Relaxed structures: I4/mcm Ta5Si3(110) on P212121 ZnO2H2(001)

2 cells of Ta5Si3(110) on 3 of ZnO2H2(001), with [001] along [010]; the film is strained by +1.8% and −0.4% in the plane and −0.2% along its normal. The learned potential PET-MAD placed the film on the substrate, for up to three pairs of terminations. DFT then relaxed up to 6 Å on each side of the interface, with the rest of the substrate held and the rest of the film rigid, and the same atoms of each slab alone.

The interface (60 H, 60 O, 24 Si, 40 Ta and 30 Zn atoms), relaxed in r2SCAN+rVV10:
214
Lattice="0 5.0583 0 -14.296 0 0 0 0 48" pbc="T T F"
O -10.182 2.112 7.117
O -5.417 2.112 7.117
O -0.651 2.112 7.117
H -14.039 2.001 7.439
H -9.274 2.001 7.439
H -4.508 2.001 7.439
H -10.668 3.343 7.799
H -5.903 3.343 7.799
H -1.137 3.343 7.799
Zn -11.169 0.792 7.923
Zn -6.404 0.792 7.923
Zn -1.639 0.792 7.923
O -11.047 4.066 8.437
O -6.281 4.066 8.437
O -1.516 4.066 8.437
O -12.685 1.563 8.845
O -7.92 1.563 8.845
O -3.155 1.563 8.845
H -13.114 0.875 9.405
H -8.348 0.875 9.405
H -3.583 0.875 9.405
H -9.708 4.262 9.435
H -4.942 4.262 9.435
H -0.177 4.262 9.435
Zn -12.271 3.237 9.728
Zn -7.505 3.237 9.728
Zn -2.74 3.237 9.728
O -13.756 4.454 10.092
O -8.991 4.454 10.092
O -4.226 4.454 10.092
O -11.376 3.112 11.465
O -6.611 3.112 11.465
O -1.846 3.112 11.465
Zn -9.874 4.324 11.828
Zn -5.109 4.324 11.828
Zn -0.344 4.324 11.828
H -10.743 1.645 12.053
H -5.978 1.645 12.053
H -1.213 1.645 12.053
H -12.092 3.228 12.143
H -7.327 3.228 12.143
H -2.562 3.228 12.143
O -10.393 0.943 12.656
O -5.628 0.943 12.656
O -0.863 0.943 12.656
O -13.433 3.472 13.126
O -8.668 3.472 13.126
O -3.903 3.472 13.126
H -11.734 0.699 13.639
H -6.969 0.699 13.639
H -2.203 0.699 13.639
H -13.081 4.183 13.724
H -8.315 4.183 13.724
H -3.55 4.183 13.724
Zn -13.952 1.797 13.955
Zn -9.187 1.797 13.955
Zn -4.421 1.797 13.955
O -12.457 0.576 14.312
O -7.691 0.576 14.312
O -2.926 0.576 14.312
O -10.074 1.953 15.69
O -5.309 1.953 15.69
O -0.543 1.953 15.69
Zn -11.569 0.732 16.047
Zn -6.804 0.732 16.047
Zn -2.039 0.732 16.047
H -10.698 3.404 16.278
H -5.933 3.404 16.278
H -1.167 3.404 16.278
H -14.117 1.83 16.363
H -9.351 1.83 16.363
H -4.586 1.83 16.363
O -11.051 4.115 16.876
O -6.285 4.115 16.876
O -1.52 4.115 16.876
O -12.776 1.586 17.346
O -8.011 1.586 17.346
O -3.245 1.586 17.346
H -13.128 0.875 17.944
H -8.363 0.875 17.944
H -3.598 0.875 17.944
H -9.71 4.359 17.859
H -4.945 4.359 17.859
H -0.179 4.359 17.859
Zn -12.257 3.261 18.175
Zn -7.492 3.261 18.175
Zn -2.727 3.261 18.175
O -13.752 4.482 18.532
O -8.987 4.482 18.532
O -4.222 4.482 18.532
O -11.37 3.106 19.91
O -6.605 3.106 19.91
O -1.839 3.106 19.91
Zn -9.875 4.326 20.267
Zn -5.109 4.326 20.267
Zn -0.344 4.326 20.267
H -10.746 1.654 20.498
H -5.981 1.654 20.498
H -1.215 1.654 20.498
H -12.092 3.228 20.583
H -7.327 3.228 20.583
H -2.562 3.228 20.583
O -10.393 0.943 21.096
O -5.628 0.943 21.096
O -0.863 0.943 21.096
O -13.433 3.472 21.566
O -8.668 3.472 21.566
O -3.903 3.472 21.566
H -11.7 0.654 22.117
H -6.971 0.745 22.094
H -2.168 0.743 22.225
H -3.551 4.146 22.192
H -13.083 4.171 22.174
H -8.329 4.179 22.165
Zn -13.895 1.766 22.36
Zn -9.227 1.811 22.405
Zn -4.376 1.769 22.358
O -12.428 0.531 22.774
O -7.703 0.636 22.754
O -2.895 0.658 22.89
O -5.28 1.908 24.105
O -0.454 2.022 24.058
O -10.068 1.708 24.159
Zn -6.86 0.789 24.466
H -5.953 3.301 24.544
H -1.176 3.438 24.509
Zn -11.624 0.51 24.555
Zn -1.978 0.918 24.629
H -10.98 3.14 24.718
H -4.631 1.671 24.785
H -14.058 1.94 24.758
H -9.449 1.83 24.893
O -6.24 4.104 25.051
O -1.419 4.196 25.096
O -11.203 3.854 25.349
H -4.829 4.526 25.477
O -12.71 1.513 25.792
H -0.174 4.197 25.841
O -3.981 4.951 25.825
H -9.895 4.091 25.899
O -7.587 1.364 26.219
H -8.335 0.697 26.261
H -13.136 0.798 26.311
O -2.191 1.74 26.404
O -9.021 4.29 26.421
O -13.741 4.236 26.57
H -4.24 0.352 26.651
Zn -2.442 3.823 26.764
Zn -6.742 3.841 26.875
Zn -12.123 2.928 27.008
Ta -7.307 1.531 28.342
Ta -1.892 1.571 28.269
Ta -9.071 4.095 28.372
Ta -0.102 4.139 28.417
Si -4.592 1.545 29.132
Si -11.704 4.26 29.168
Ta -6.088 4.055 29.401
Ta -3.084 4.098 29.441
Ta -13.237 1.593 29.513
Ta -10.242 1.575 29.48
Si -8.153 0.298 30.465
Si -1.031 0.319 30.486
Si -8.153 2.805 30.472
Si -1.036 2.827 30.478
Ta -6.049 1.549 31.393
Ta -3.137 1.564 31.402
Ta -13.2 4.089 31.392
Ta -10.265 4.084 31.4
Si -11.724 1.557 31.616
Si -4.595 4.089 31.604
Ta -14.265 1.565 32.53
Ta -9.198 1.551 32.523
Ta -7.123 4.083 32.499
Ta -2.065 4.094 32.512
Ta -11.736 0.294 33.929
Ta -4.585 0.298 33.929
Si -6.941 1.552 33.929
Si -2.231 1.566 33.929
Ta -11.733 2.827 33.929
Ta -4.588 2.823 33.929
Si -14.089 4.081 33.929
Si -9.379 4.095 33.929
Ta -14.269 1.562 35.363
Ta -9.199 1.556 35.364
Ta -7.121 4.091 35.363
Ta -2.051 4.085 35.364
Si -11.733 1.56 36.249
Si -4.585 4.089 36.249
Ta -6.064 1.561 36.418
Ta -3.104 1.557 36.42
Ta -13.213 4.09 36.418
Ta -10.252 4.086 36.42
Si -8.159 0.294 37.473
Si -1.011 0.294 37.471
Si -8.159 2.824 37.471
Si -1.011 2.824 37.473
Ta -13.189 1.559 38.365
Ta -10.278 1.558 38.367
Ta -6.041 4.088 38.365
Ta -3.13 4.087 38.367
Si -4.586 1.555 38.563
Si -11.734 4.084 38.563
Ta -7.107 1.56 39.6
Ta -2.068 1.558 39.596
Ta -14.255 4.089 39.6
Ta -9.216 4.087 39.596
Ta -11.737 0.302 40.774
Ta -4.586 0.293 40.784
Ta -11.734 2.822 40.784
Ta -4.589 2.831 40.774
Si -14.043 1.565 40.901
Si -9.426 1.56 40.905
Si -6.895 4.094 40.901
Si -2.278 4.089 40.905

The strained slab of I4/mcm Ta5Si3(110) alone (24 Si and 40 Ta atoms), relaxed in r2SCAN+rVV10:
64
Lattice="0 5.0583 0 -14.296 0 0 0 0 25.6" pbc="T T F"
Ta -7.262 1.595 6.584
Ta -1.781 1.594 6.584
Ta -8.929 4.123 6.584
Ta -0.114 4.124 6.584
Si -4.521 1.595 7.121
Si -11.669 4.124 7.121
Ta -13.189 1.596 7.57
Ta -10.151 1.595 7.569
Ta -6.041 4.123 7.57
Ta -3.003 4.125 7.569
Si -8.096 0.329 8.614
Si -0.947 0.33 8.614
Si -8.095 2.858 8.614
Si -0.949 2.859 8.615
Ta -5.972 1.593 9.47
Ta -3.072 1.593 9.471
Ta -13.12 4.122 9.47
Ta -10.22 4.122 9.47
Si -11.669 1.593 9.707
Si -4.521 4.123 9.707
Ta -14.203 1.593 10.625
Ta -9.136 1.595 10.625
Ta -7.055 4.122 10.625
Ta -1.988 4.124 10.625
Ta -11.672 0.328 12.036
Ta -4.521 0.332 12.036
Si -6.877 1.586 12.036
Si -2.166 1.6 12.036
Ta -11.669 2.861 12.036
Ta -4.524 2.857 12.036
Si -14.025 4.115 12.036
Si -9.314 4.129 12.036
Ta -14.205 1.596 13.47
Ta -9.135 1.59 13.471
Ta -7.057 4.125 13.47
Ta -1.987 4.119 13.471
Si -11.669 1.594 14.356
Si -4.521 4.123 14.356
Ta -6 1.595 14.525
Ta -3.04 1.591 14.527
Ta -13.148 4.124 14.525
Ta -10.188 4.12 14.527
Si -8.095 0.329 15.58
Si -0.947 0.329 15.578
Si -8.095 2.858 15.578
Si -0.947 2.858 15.58
Ta -13.125 1.593 16.473
Ta -10.214 1.592 16.474
Ta -5.977 4.122 16.473
Ta -3.066 4.121 16.474
Si -4.522 1.589 16.67
Si -11.67 4.118 16.67
Ta -7.043 1.594 17.707
Ta -2.003 1.592 17.703
Ta -14.191 4.123 17.707
Ta -9.151 4.121 17.703
Ta -11.672 0.336 18.881
Ta -4.522 0.327 18.891
Ta -11.67 2.856 18.891
Ta -4.524 2.865 18.881
Si -13.978 1.599 19.009
Si -9.361 1.594 19.012
Si -6.83 4.128 19.009
Si -2.213 4.123 19.012

The interface (60 H, 60 O, 24 Si, 40 Ta and 30 Zn atoms), relaxed in r2SCAN+rVV10:
214
Lattice="0 5.0583 0 -14.296 0 0 0 0 48" pbc="T T F"
O -10.182 2.112 6.777
O -5.417 2.112 6.777
O -0.651 2.112 6.777
H -14.039 2.001 7.099
H -9.274 2.001 7.099
H -4.508 2.001 7.099
H -10.668 3.343 7.459
H -5.903 3.343 7.459
H -1.137 3.343 7.459
Zn -11.169 0.792 7.583
Zn -6.404 0.792 7.583
Zn -1.639 0.792 7.583
O -11.047 4.066 8.097
O -6.281 4.066 8.097
O -1.516 4.066 8.097
O -12.685 1.563 8.504
O -7.92 1.563 8.504
O -3.155 1.563 8.504
H -13.114 0.875 9.064
H -8.348 0.875 9.064
H -3.583 0.875 9.064
H -9.708 4.262 9.095
H -4.942 4.262 9.095
H -0.177 4.262 9.095
Zn -12.271 3.237 9.388
Zn -7.505 3.237 9.388
Zn -2.74 3.237 9.388
O -13.756 4.454 9.752
O -8.991 4.454 9.752
O -4.226 4.454 9.752
O -11.376 3.112 11.125
O -6.611 3.112 11.125
O -1.846 3.112 11.125
Zn -9.874 4.324 11.488
Zn -5.109 4.324 11.488
Zn -0.344 4.324 11.488
H -10.743 1.645 11.713
H -5.978 1.645 11.713
H -1.213 1.645 11.713
H -12.092 3.228 11.803
H -7.327 3.228 11.803
H -2.562 3.228 11.803
O -10.393 0.943 12.316
O -5.628 0.943 12.316
O -0.863 0.943 12.316
O -13.433 3.472 12.786
O -8.668 3.472 12.786
O -3.903 3.472 12.786
H -11.734 0.699 13.299
H -6.969 0.699 13.299
H -2.203 0.699 13.299
H -13.081 4.183 13.383
H -8.315 4.183 13.383
H -3.55 4.183 13.383
Zn -13.952 1.797 13.615
Zn -9.187 1.797 13.615
Zn -4.421 1.797 13.615
O -12.457 0.576 13.972
O -7.691 0.576 13.972
O -2.926 0.576 13.972
O -10.074 1.953 15.35
O -5.309 1.953 15.35
O -0.543 1.953 15.35
Zn -11.569 0.732 15.707
Zn -6.804 0.732 15.707
Zn -2.039 0.732 15.707
H -10.698 3.404 15.938
H -5.933 3.404 15.938
H -1.167 3.404 15.938
H -14.117 1.83 16.023
H -9.351 1.83 16.023
H -4.586 1.83 16.023
O -11.051 4.115 16.536
O -6.285 4.115 16.536
O -1.52 4.115 16.536
O -12.776 1.586 17.006
O -8.011 1.586 17.006
O -3.245 1.586 17.006
H -9.71 4.359 17.519
H -4.945 4.359 17.519
H -0.179 4.359 17.519
H -13.128 0.875 17.604
H -8.363 0.875 17.604
H -3.598 0.875 17.604
Zn -12.257 3.261 17.835
Zn -7.492 3.261 17.835
Zn -2.727 3.261 17.835
O -13.752 4.482 18.192
O -8.987 4.482 18.192
O -4.222 4.482 18.192
O -11.37 3.106 19.57
O -6.605 3.106 19.57
O -1.839 3.106 19.57
Zn -9.875 4.326 19.927
Zn -5.109 4.326 19.927
Zn -0.344 4.326 19.927
H -10.746 1.654 20.158
H -5.981 1.654 20.158
H -1.215 1.654 20.158
H -12.092 3.228 20.243
H -7.327 3.228 20.243
H -2.562 3.228 20.243
O -10.393 0.943 20.756
O -5.628 0.943 20.756
O -0.863 0.943 20.756
O -13.433 3.472 21.226
O -8.668 3.472 21.226
O -3.903 3.472 21.226
H -2.261 0.724 21.655
H -11.69 0.649 21.817
H -13.071 4.164 21.837
H -3.562 4.204 21.803
H -8.358 4.142 21.869
H -7.015 0.77 21.996
Zn -13.883 1.761 21.986
Zn -9.242 1.811 22.108
Zn -4.463 1.826 22.058
O -2.975 0.585 22.328
O -12.441 0.526 22.447
O -7.712 0.699 22.689
O -0.5 1.813 23.684
O -10.276 2.09 23.722
O -5.301 2.119 23.811
Zn -1.986 0.589 23.991
H -1.067 3.264 24.086
Zn -11.762 0.854 24.251
Zn -6.713 0.911 24.369
H -14.122 1.842 24.417
H -4.517 1.979 24.412
H -9.753 2.04 24.536
H -5.864 3.52 24.53
H -10.881 3.638 24.649
O -1.386 3.972 24.707
O -6.029 4.306 25.116
O -3.142 1.603 25.203
O -11.237 4.31 25.259
O -12.899 1.843 25.501
H -0.223 4.315 25.615
H -3.415 0.908 25.835
H -4.501 4.278 25.851
H -10.295 0.438 26.042
H -13.251 1.123 26.063
H -8.427 1.488 26.099
O -7.426 1.548 26.178
Zn -2.166 2.938 26.216
O -10.019 1.356 26.318
O -3.672 4.353 26.387
O -13.924 4.531 26.41
Zn -12.23 3.289 26.742
Zn -6.635 4.048 26.907
Ta -10.207 1.644 28.28
Ta -7.339 1.651 28.28
Ta -3.252 4.368 28.336
Ta -0.225 4.383 28.281
Si -1.653 1.836 28.392
Si -8.866 4.151 28.462
Ta -11.395 4.25 29.319
Ta -13.411 1.827 29.363
Ta -4.222 1.797 29.426
Ta -6.262 4.244 29.419
Si -11.16 1.723 30.746
Ta -8.825 0.45 30.79
Ta -1.691 0.529 30.796
Si -6.498 1.717 30.773
Ta -8.822 2.975 30.819
Ta -1.688 3.059 30.785
Si -13.644 4.33 30.752
Si -4.019 4.321 30.807
Ta -13.449 1.765 32.169
Ta -4.211 1.772 32.191
Ta -11.373 4.271 32.168
Ta -6.306 4.267 32.21
Si -1.68 1.793 33.104
Si -8.845 4.266 33.11
Ta -10.308 1.741 33.266
Ta -7.365 1.741 33.281
Ta -3.158 4.301 33.297
Ta -0.2 4.3 33.273
Si -12.406 0.489 34.279
Si -5.257 0.489 34.276
Si -12.405 3.018 34.276
Si -5.258 3.019 34.279
Ta -3.151 1.752 35.284
Ta -0.218 1.753 35.285
Ta -10.299 4.281 35.284
Ta -7.366 4.282 35.285
Si -8.831 1.75 35.463
Si -1.683 4.279 35.463
Ta -11.365 1.753 36.343
Ta -6.301 1.751 36.34
Ta -13.449 4.28 36.34
Ta -4.217 4.282 36.343
Ta -8.834 0.486 37.781
Ta -1.686 0.484 37.784
Si -13.623 1.749 37.776
Si -4.045 1.75 37.775
Ta -8.834 3.013 37.784
Ta -1.686 3.015 37.781
Si -11.193 4.279 37.775
Si -6.475 4.278 37.776
Ta -6.32 1.748 39.175
Ta -11.345 1.75 39.173
Ta -13.468 4.277 39.175
Ta -4.197 4.279 39.173
Si -8.83 1.747 40.2
Ta -3.15 1.749 40.226
Ta -0.221 1.748 40.226
Ta -10.297 4.278 40.226
Ta -7.369 4.277 40.226
Si -1.682 4.277 40.2
Si -12.404 0.486 41.245
Si -5.257 0.486 41.242
Si -12.405 3.015 41.242
Si -5.256 3.015 41.245

The strained slab of I4/mcm Ta5Si3(110) alone (24 Si and 40 Ta atoms), relaxed in r2SCAN+rVV10:
64
Lattice="0 5.0583 0 -14.296 0 0 0 0 25.92" pbc="T T F"
Si -1.677 1.743 6.529
Si -8.825 4.272 6.529
Ta -10.241 1.742 6.58
Ta -7.412 1.742 6.582
Ta -3.093 4.271 6.58
Ta -0.264 4.272 6.582
Ta -13.412 1.742 7.517
Ta -4.239 1.742 7.518
Ta -11.387 4.272 7.518
Ta -6.264 4.271 7.517
Ta -8.825 0.481 8.949
Ta -1.678 0.477 8.949
Si -11.169 1.744 8.941
Si -6.482 1.743 8.941
Ta -8.826 3.006 8.949
Ta -1.677 3.01 8.949
Si -13.63 4.272 8.941
Si -4.021 4.273 8.941
Ta -13.45 1.744 10.341
Ta -4.201 1.744 10.341
Ta -11.349 4.274 10.341
Ta -6.302 4.273 10.341
Si -1.678 1.743 11.261
Si -8.826 4.273 11.261
Ta -10.303 1.743 11.437
Ta -7.348 1.744 11.437
Ta -3.155 4.272 11.437
Ta -0.2 4.273 11.437
Si -12.399 0.48 12.433
Si -5.251 0.48 12.43
Si -12.399 3.009 12.43
Si -5.251 3.01 12.433
Ta -3.145 1.743 13.438
Ta -0.212 1.744 13.438
Ta -10.293 4.272 13.438
Ta -7.36 4.273 13.438
Si -8.825 1.741 13.617
Si -1.677 4.27 13.617
Ta -11.359 1.744 14.497
Ta -6.294 1.742 14.494
Ta -13.442 4.271 14.494
Ta -4.211 4.273 14.497
Ta -8.827 0.477 15.935
Ta -1.68 0.475 15.938
Si -13.616 1.74 15.93
Si -4.039 1.741 15.928
Ta -8.828 3.004 15.938
Ta -1.679 3.006 15.935
Si -11.187 4.27 15.928
Si -6.468 4.269 15.93
Ta -11.338 1.741 17.327
Ta -6.314 1.74 17.329
Ta -13.462 4.269 17.329
Ta -4.19 4.27 17.327
Si -8.823 1.738 18.354
Ta -3.143 1.74 18.38
Ta -0.214 1.739 18.38
Ta -10.291 4.269 18.38
Ta -7.362 4.268 18.38
Si -1.675 4.268 18.354
Si -12.398 0.477 19.399
Si -5.251 0.477 19.395
Si -12.399 3.006 19.395
Si -5.25 3.006 19.399

The interface (60 H, 60 O, 24 Si, 40 Ta and 30 Zn atoms), relaxed in r2SCAN+rVV10:
214
Lattice="0 5.0583 0 -14.296 0 0 0 0 48" pbc="T T F"
O -10.182 2.112 6.916
O -5.417 2.112 6.916
O -0.651 2.112 6.916
H -14.039 2.001 7.237
H -9.274 2.001 7.237
H -4.508 2.001 7.237
H -10.668 3.343 7.598
H -5.903 3.343 7.598
H -1.137 3.343 7.598
Zn -11.169 0.792 7.722
Zn -6.404 0.792 7.722
Zn -1.639 0.792 7.722
O -11.047 4.066 8.236
O -6.281 4.066 8.236
O -1.516 4.066 8.236
O -12.685 1.563 8.643
O -7.92 1.563 8.643
O -3.155 1.563 8.643
H -13.114 0.875 9.203
H -8.348 0.875 9.203
H -3.583 0.875 9.203
H -9.708 4.262 9.233
H -4.942 4.262 9.233
H -0.177 4.262 9.233
Zn -12.271 3.237 9.527
Zn -7.505 3.237 9.527
Zn -2.74 3.237 9.527
O -13.756 4.454 9.89
O -8.991 4.454 9.89
O -4.226 4.454 9.89
O -11.376 3.112 11.264
O -6.611 3.112 11.264
O -1.846 3.112 11.264
Zn -9.874 4.324 11.626
Zn -5.109 4.324 11.626
Zn -0.344 4.324 11.626
H -10.743 1.645 11.852
H -5.978 1.645 11.852
H -1.213 1.645 11.852
H -12.092 3.228 11.941
H -7.327 3.228 11.941
H -2.562 3.228 11.941
O -10.393 0.943 12.455
O -5.628 0.943 12.455
O -0.863 0.943 12.455
O -13.433 3.472 12.924
O -8.668 3.472 12.924
O -3.903 3.472 12.924
H -11.734 0.699 13.437
H -6.969 0.699 13.437
H -2.203 0.699 13.437
H -13.081 4.183 13.522
H -8.315 4.183 13.522
H -3.55 4.183 13.522
Zn -13.952 1.797 13.753
Zn -9.187 1.797 13.753
Zn -4.421 1.797 13.753
O -12.457 0.576 14.111
O -7.691 0.576 14.111
O -2.926 0.576 14.111
O -10.074 1.953 15.489
O -5.309 1.953 15.489
O -0.543 1.953 15.489
Zn -11.569 0.732 15.846
Zn -6.804 0.732 15.846
Zn -2.039 0.732 15.846
H -10.698 3.404 16.077
H -5.933 3.404 16.077
H -1.167 3.404 16.077
H -14.117 1.83 16.162
H -9.351 1.83 16.162
H -4.586 1.83 16.162
O -11.051 4.115 16.675
O -6.285 4.115 16.675
O -1.52 4.115 16.675
O -12.776 1.586 17.145
O -8.011 1.586 17.145
O -3.245 1.586 17.145
H -13.128 0.875 17.742
H -8.363 0.875 17.742
H -3.598 0.875 17.742
H -9.71 4.359 17.658
H -4.945 4.359 17.658
H -0.179 4.359 17.658
Zn -12.257 3.261 17.974
Zn -7.492 3.261 17.974
Zn -2.727 3.261 17.974
O -13.752 4.482 18.331
O -8.987 4.482 18.331
O -4.222 4.482 18.331
O -11.37 3.106 19.709
O -6.605 3.106 19.709
O -1.839 3.106 19.709
Zn -9.875 4.326 20.066
Zn -5.109 4.326 20.066
Zn -0.344 4.326 20.066
H -10.746 1.654 20.297
H -5.981 1.654 20.297
H -1.215 1.654 20.297
H -12.092 3.228 20.382
H -7.327 3.228 20.382
H -2.562 3.228 20.382
O -10.393 0.943 20.895
O -5.628 0.943 20.895
O -0.863 0.943 20.895
O -13.433 3.472 21.365
O -8.668 3.472 21.365
O -3.903 3.472 21.365
H -11.777 0.703 21.845
H -6.97 0.711 21.868
H -13.093 4.174 21.969
H -8.317 4.181 21.96
H -3.556 4.154 21.991
H -2.197 0.66 22.052
Zn -13.995 1.804 22.213
Zn -9.17 1.807 22.163
Zn -4.387 1.766 22.198
O -7.706 0.577 22.52
O -12.455 0.603 22.559
O -2.924 0.538 22.709
O -5.395 1.863 23.884
O -0.666 1.976 23.909
O -9.944 2.149 23.913
Zn -11.421 0.893 24.178
Zn -6.878 0.641 24.269
H -6.281 3.232 24.396
Zn -2.05 0.697 24.494
H -14.169 2.057 24.485
H -9.289 1.885 24.598
H -4.699 1.909 24.575
H -10.332 3.735 24.6
H -1.235 3.491 24.89
O -6.763 3.892 24.953
O -12.631 2.061 25.174
O -10.679 4.443 25.197
O -3.207 1.799 25.615
O -1.478 4.157 25.572
O -8.057 1.405 25.681
H -13.033 1.397 25.775
H -5.573 4.559 25.955
H -3.805 1.188 26.096
H -0.056 4.683 26.215
Zn -11.936 3.467 26.302
H -8.27 0.753 26.361
O -5.17 0.185 26.541
O -13.415 4.985 26.466
Zn -7.338 2.953 26.58
H -9.593 4.396 26.716
Zn -2.243 2.832 27.006
O -9.287 3.907 27.512
Si -13.061 0.137 28.167
Si -5.647 0.166 28.165
Si -12.983 2.636 28.293
Si -5.656 2.704 28.255
Ta -10.802 3.938 29.133
Ta -7.846 4.013 29.181
Ta -3.596 1.497 29.282
Ta -0.77 1.48 29.277
Si -2.18 4.105 29.294
Si -9.32 1.435 29.387
Ta -11.835 1.383 30.218
Ta -6.802 1.43 30.227
Ta -13.953 3.992 30.262
Ta -4.707 4.008 30.26
Si -11.681 3.958 31.648
Ta -9.323 0.176 31.693
Ta -2.178 0.217 31.72
Si -14.094 1.455 31.686
Si -4.553 1.454 31.691
Ta -9.317 2.712 31.676
Ta -2.177 2.735 31.672
Si -6.957 3.978 31.669
Ta -11.841 1.453 33.105
Ta -6.803 1.457 33.107
Ta -13.934 3.998 33.119
Ta -4.705 3.998 33.12
Si -9.322 1.456 33.994
Si -2.174 3.985 33.994
Ta -3.639 1.454 34.172
Ta -0.707 1.456 34.172
Ta -10.787 3.983 34.172
Ta -7.855 3.986 34.172
Si -12.894 0.193 35.178
Si -5.747 0.193 35.181
Si -12.895 2.722 35.181
Si -5.746 2.722 35.178
Ta -10.788 1.455 36.186
Ta -7.855 1.457 36.186
Ta -3.64 3.984 36.186
Ta -0.707 3.986 36.186
Si -2.174 1.455 36.365
Si -9.322 3.984 36.365
Ta -13.938 1.455 37.263
Ta -4.707 1.457 37.266
Ta -11.855 3.986 37.266
Ta -6.79 3.984 37.263
Ta -9.325 0.189 38.69
Ta -2.175 0.189 38.691
Si -11.672 1.455 38.666
Si -6.976 1.452 38.668
Ta -9.323 2.718 38.691
Ta -2.177 2.718 38.69
Si -14.124 3.981 38.668
Si -4.524 3.984 38.666
Ta -13.934 1.454 40.088
Ta -4.713 1.451 40.09
Ta -11.861 3.98 40.09
Ta -6.786 3.983 40.088
Ta -10.724 1.451 41.029
Ta -7.92 1.455 41.032
Ta -3.576 3.98 41.029
Ta -0.772 3.984 41.032
Si -2.174 1.452 41.097
Si -9.322 3.981 41.097

The strained slab of I4/mcm Ta5Si3(110) alone (24 Si and 40 Ta atoms), relaxed in r2SCAN+rVV10:
64
Lattice="0 5.0583 0 -14.296 0 0 0 0 25.92" pbc="T T F"
Si -12.848 0.08 6.501
Si -5.7 0.079 6.501
Si -12.848 2.608 6.501
Si -5.7 2.609 6.501
Si -9.274 1.344 7.569
Ta -3.607 1.344 7.551
Ta -0.644 1.344 7.551
Ta -10.755 3.873 7.551
Ta -7.792 3.873 7.551
Si -2.126 3.873 7.569
Ta -11.79 1.344 8.556
Ta -6.757 1.344 8.556
Ta -13.905 3.873 8.556
Ta -4.643 3.873 8.556
Ta -9.274 0.073 9.986
Ta -2.126 0.086 9.986
Si -14.05 1.344 9.977
Si -4.498 1.344 9.977
Ta -9.274 2.615 9.986
Ta -2.126 2.602 9.986
Si -11.646 3.873 9.977
Si -6.902 3.873 9.977
Ta -11.806 1.345 11.422
Ta -6.741 1.344 11.422
Ta -13.889 3.873 11.422
Ta -4.659 3.874 11.422
Si -9.274 1.344 12.3
Si -2.126 3.873 12.3
Ta -3.592 1.342 12.478
Ta -0.659 1.344 12.478
Ta -10.74 3.872 12.478
Ta -7.807 3.874 12.478
Si -12.847 0.081 13.483
Si -5.699 0.081 13.486
Si -12.847 2.61 13.486
Si -5.699 2.61 13.483
Ta -10.741 1.343 14.492
Ta -7.808 1.345 14.492
Ta -3.592 3.873 14.492
Ta -0.66 3.874 14.492
Si -2.126 1.343 14.671
Si -9.274 3.872 14.671
Ta -13.891 1.343 15.568
Ta -4.659 1.345 15.572
Ta -11.807 3.874 15.572
Ta -6.743 3.872 15.568
Ta -9.277 0.077 16.996
Ta -2.127 0.077 16.996
Si -11.624 1.343 16.972
Si -6.928 1.34 16.974
Ta -9.275 2.606 16.996
Ta -2.129 2.606 16.996
Si -14.076 3.869 16.974
Si -4.476 3.872 16.972
Ta -13.886 1.342 18.394
Ta -4.665 1.339 18.395
Ta -11.813 3.868 18.395
Ta -6.738 3.871 18.394
Ta -10.676 1.339 19.335
Ta -7.872 1.343 19.337
Ta -3.528 3.868 19.335
Ta -0.724 3.872 19.337
Si -2.126 1.34 19.402
Si -9.274 3.869 19.402
